Relaxed structures: P-4m2 InGaAs2(001) [zincblende (100)] on P4/nmm SnO(001)

4 cells of InGaAs2(001) on 5 of SnO(001), with [010] along [120]; the film is strained by +2.8% and +2.8% in the plane and −2.9% along its normal. The learned potential PET-MAD placed the film on the substrate, for up to three pairs of terminations. DFT then relaxed up to 6 Å on each side of the interface, with the rest of the substrate held and the rest of the film rigid, and the same atoms of each slab alone.

The strained slab of P-4m2 InGaAs2(001) [zincblende (100)] alone (32 As, 16 Ga and 16 In atoms), relaxed in r2SCAN+rVV10:
64
Lattice="3.7972 7.5945 0 -7.5945 3.7972 0 0 0 34.56" pbc="T T F"
Ga -2.358 4.725 6.94
Ga -4.256 10.421 6.939
As -3.389 2.664 6.962
As -7.024 4.888 6.961
As -1.328 6.786 6.961
As -5.288 8.36 6.962
In -1.409 1.877 8.624
In -5.207 3.776 8.624
In 0.489 5.675 8.624
In -3.308 7.573 8.624
As -0.453 3.773 10.195
As -4.263 5.678 10.195
As 1.433 7.576 10.195
As -2.352 9.469 10.195
Ga -2.357 4.727 11.521
Ga -6.154 6.625 11.521
Ga -0.458 8.524 11.521
Ga -4.256 10.423 11.521
As -3.306 2.828 12.844
As -7.104 4.727 12.844
As -1.408 6.626 12.844
As -5.205 8.524 12.844
In -1.408 1.879 14.399
In -5.205 3.777 14.399
In 0.491 5.676 14.399
In -3.306 7.575 14.399
As -0.458 3.777 15.954
As -4.256 5.676 15.954
As 1.44 7.575 15.954
As -2.357 9.473 15.954
Ga -2.357 4.727 17.277
Ga -6.154 6.625 17.277
Ga -0.458 8.524 17.277
Ga -4.256 10.423 17.277
As -3.306 2.828 18.6
As -7.104 4.727 18.6
As -1.408 6.626 18.6
As -5.205 8.524 18.6
In -1.408 1.879 20.155
In -5.205 3.777 20.155
In 0.491 5.676 20.155
In -3.306 7.575 20.155
As -0.458 3.777 21.71
As -4.256 5.676 21.71
As 1.44 7.575 21.71
As -2.357 9.473 21.71
Ga -2.357 4.727 23.033
Ga -6.154 6.625 23.033
Ga -0.458 8.524 23.033
Ga -4.256 10.423 23.033
As -3.303 2.838 24.352
As -7.107 4.721 24.351
As -1.411 6.619 24.351
As -5.201 8.534 24.352
In -1.406 1.88 25.921
In -5.205 3.779 25.921
In 0.491 5.678 25.921
In -3.305 7.575 25.921
As -0.614 3.857 27.568
As -4.091 5.596 27.567
Ga -6.152 6.62 27.583
As 1.604 7.495 27.567
Ga -0.457 8.519 27.583
As -2.512 9.553 27.568

The interface (32 As, 16 Ga, 16 In, 50 O and 50 Sn atoms), relaxed in r2SCAN+rVV10:
164
Lattice="3.7972 7.5945 0 -7.5945 3.7972 0 0 0 60.48" pbc="T T F"
Sn -3.802 1.901 7.512
Sn -0.005 1.901 7.512
Sn -3.802 5.698 7.512
Sn -0.005 5.698 7.512
Sn -3.802 9.496 7.512
O -0.006 0.004 8.673
O -1.905 1.902 8.674
O -3.803 3.801 8.673
O -0.006 3.801 8.673
O -5.702 5.699 8.674
O -1.905 5.699 8.674
O 1.892 5.699 8.674
O -3.803 7.598 8.673
O -0.006 7.598 8.673
O -1.905 9.496 8.674
Sn -5.7 3.8 9.826
Sn -1.903 3.8 9.826
Sn 1.894 3.8 9.826
Sn -1.903 7.598 9.826
Sn 1.894 7.598 9.826
Sn -3.797 1.899 12.417
Sn 0 1.899 12.417
Sn -3.797 5.696 12.417
Sn 0 5.696 12.417
Sn -3.797 9.493 12.417
O 0 0 13.569
O -1.899 1.899 13.569
O -3.797 3.797 13.569
O 0 3.797 13.569
O -5.696 5.696 13.569
O -1.899 5.696 13.569
O 1.899 5.696 13.569
O -3.797 7.594 13.569
O 0 7.594 13.569
O -1.899 9.493 13.569
Sn -5.696 3.797 14.721
Sn -1.899 3.797 14.721
Sn 1.899 3.797 14.721
Sn -1.899 7.594 14.721
Sn 1.899 7.594 14.721
Sn -3.797 1.899 17.188
Sn 0 1.899 17.188
Sn -3.797 5.696 17.188
Sn 0 5.696 17.188
Sn -3.797 9.493 17.188
O 0 0 18.34
O -1.899 1.899 18.34
O -3.797 3.797 18.34
O 0 3.797 18.34
O -5.696 5.696 18.34
O -1.899 5.696 18.34
O 1.899 5.696 18.34
O -3.797 7.594 18.34
O 0 7.594 18.34
O -1.899 9.493 18.34
Sn -5.696 3.797 19.491
Sn -1.899 3.797 19.491
Sn 1.899 3.797 19.491
Sn -1.899 7.594 19.491
Sn 1.899 7.594 19.491
Sn -3.797 1.899 21.959
Sn 0 1.899 21.959
Sn -3.797 5.696 21.959
Sn 0 5.696 21.959
Sn -3.797 9.493 21.959
O 0 0 23.11
O -1.899 1.899 23.11
O -3.797 3.797 23.11
O 0 3.797 23.11
O -5.696 5.696 23.11
O -1.899 5.696 23.11
O 1.899 5.696 23.11
O -3.797 7.594 23.11
O 0 7.594 23.11
O -1.899 9.493 23.11
Sn -5.696 3.797 24.262
Sn -1.899 3.797 24.262
Sn 1.899 3.797 24.262
Sn -1.899 7.594 24.262
Sn 1.899 7.594 24.262
Sn -3.745 1.898 26.74
Sn -0.035 5.708 26.747
Sn -0.034 1.847 26.774
Sn -3.769 5.723 26.767
Sn -3.816 9.492 26.827
O -3.714 3.811 27.839
O -0.061 3.776 27.817
O -5.7 5.67 27.852
O 1.836 5.684 27.942
O 0.009 7.606 27.89
O -1.857 9.502 27.873
O -1.893 1.842 27.976
O -1.894 5.769 27.954
O -3.81 7.619 28.012
O -3.811 11.345 28.034
Sn 1.805 3.763 29.04
Sn -5.611 3.79 29.056
Sn -1.886 3.805 29.109
Sn -1.863 7.646 29.062
Sn 1.855 7.563 29.087
In 0.026 7.773 31.899
In -5.716 5.946 32.343
As -2.758 2.429 32.542
As -6.884 3.726 32.567
As -1.056 5.565 32.559
As -4.515 8.139 32.593
Ga -1.025 1.158 33.981
Ga -4.774 3.048 33.965
Ga 0.96 4.976 33.987
Ga -2.784 6.871 33.983
As -0.005 3.049 35.327
As -3.808 4.971 35.317
As 1.873 6.86 35.355
As -1.884 8.765 35.352
In -1.906 4.012 36.893
In -5.703 5.911 36.893
In -0.007 7.809 36.893
In -3.804 9.708 36.893
As -2.855 2.113 38.448
As -6.652 4.012 38.448
As -0.956 5.911 38.448
As -4.754 7.809 38.448
Ga -0.956 1.164 39.771
Ga -4.754 3.063 39.771
Ga 0.942 4.961 39.771
Ga -2.855 6.86 39.771
As -0.007 3.063 41.094
As -3.804 4.961 41.094
As 1.891 6.86 41.094
As -1.906 8.758 41.094
In -1.906 4.012 42.649
In -5.703 5.911 42.649
In -0.007 7.809 42.649
In -3.804 9.708 42.649
As -2.855 2.113 44.204
As -6.652 4.012 44.204
As -0.956 5.911 44.204
As -4.754 7.809 44.204
Ga -0.956 1.164 45.527
Ga -4.754 3.063 45.527
Ga 0.942 4.961 45.527
Ga -2.855 6.86 45.527
As -0.007 3.063 46.85
As -3.804 4.961 46.85
As 1.891 6.86 46.85
As -1.906 8.758 46.85
In -1.906 4.012 48.405
In -5.703 5.911 48.405
In -0.007 7.809 48.405
In -3.804 9.708 48.405
As -2.847 2.122 49.956
As -6.655 4.002 49.955
As -0.959 5.9 49.955
As -4.746 7.818 49.956
Ga -0.953 1.161 51.312
Ga -4.75 3.065 51.312
Ga 0.946 4.963 51.312
Ga -2.851 6.857 51.312
As 0.314 2.907 52.726
As -4.123 5.124 52.729
As 1.573 7.023 52.729
As -1.585 8.603 52.726
In -1.91 4.004 52.935
In -3.808 9.7 52.935

The strained slab of P-4m2 InGaAs2(001) [zincblende (100)] alone (32 As, 16 Ga and 16 In atoms), relaxed in r2SCAN+rVV10:
64
Lattice="3.7972 7.5945 0 -7.5945 3.7972 0 0 0 33.6" pbc="T T F"
In -5.713 5.9 6.432
In -0.017 7.799 6.434
As -2.703 2.427 6.695
As -6.824 3.678 6.693
As -1.129 5.576 6.695
As -4.601 8.123 6.692
Ga -0.966 1.153 8.125
Ga -4.764 3.053 8.125
Ga 0.933 4.951 8.125
Ga -2.866 6.85 8.125
As -0.008 3.048 9.49
As -3.819 4.953 9.49
As 1.876 6.852 9.49
As -1.907 8.744 9.49
In -1.914 4 11.042
In -5.711 5.899 11.042
In -0.015 7.798 11.042
In -3.812 9.696 11.042
As -2.863 2.102 12.597
As -6.66 4 12.597
As -0.964 5.899 12.597
As -4.762 7.798 12.597
Ga -0.965 1.152 13.92
Ga -4.762 3.051 13.92
Ga 0.934 4.949 13.92
Ga -2.863 6.848 13.92
As -0.015 3.051 15.243
As -3.812 4.949 15.243
As 1.883 6.848 15.243
As -1.914 8.747 15.243
In -1.914 4 16.798
In -5.711 5.899 16.798
In -0.015 7.798 16.798
In -3.812 9.696 16.798
As -2.863 2.102 18.353
As -6.66 4 18.353
As -0.964 5.899 18.353
As -4.762 7.798 18.353
Ga -0.965 1.152 19.676
Ga -4.762 3.051 19.676
Ga 0.934 4.949 19.676
Ga -2.863 6.848 19.676
As -0.015 3.051 20.999
As -3.812 4.949 20.999
As 1.883 6.848 20.999
As -1.914 8.747 20.999
In -1.914 4 22.554
In -5.711 5.899 22.554
In -0.015 7.798 22.554
In -3.812 9.696 22.554
As -2.855 2.11 24.105
As -6.663 3.99 24.104
As -0.967 5.888 24.104
As -4.754 7.806 24.105
Ga -0.961 1.15 25.462
Ga -4.758 3.053 25.461
Ga 0.938 4.952 25.461
Ga -2.859 6.846 25.462
As 0.306 2.895 26.875
As -4.131 5.113 26.878
As 1.565 7.011 26.878
As -1.593 8.591 26.875
In -1.918 3.993 27.084
In -3.816 9.688 27.084
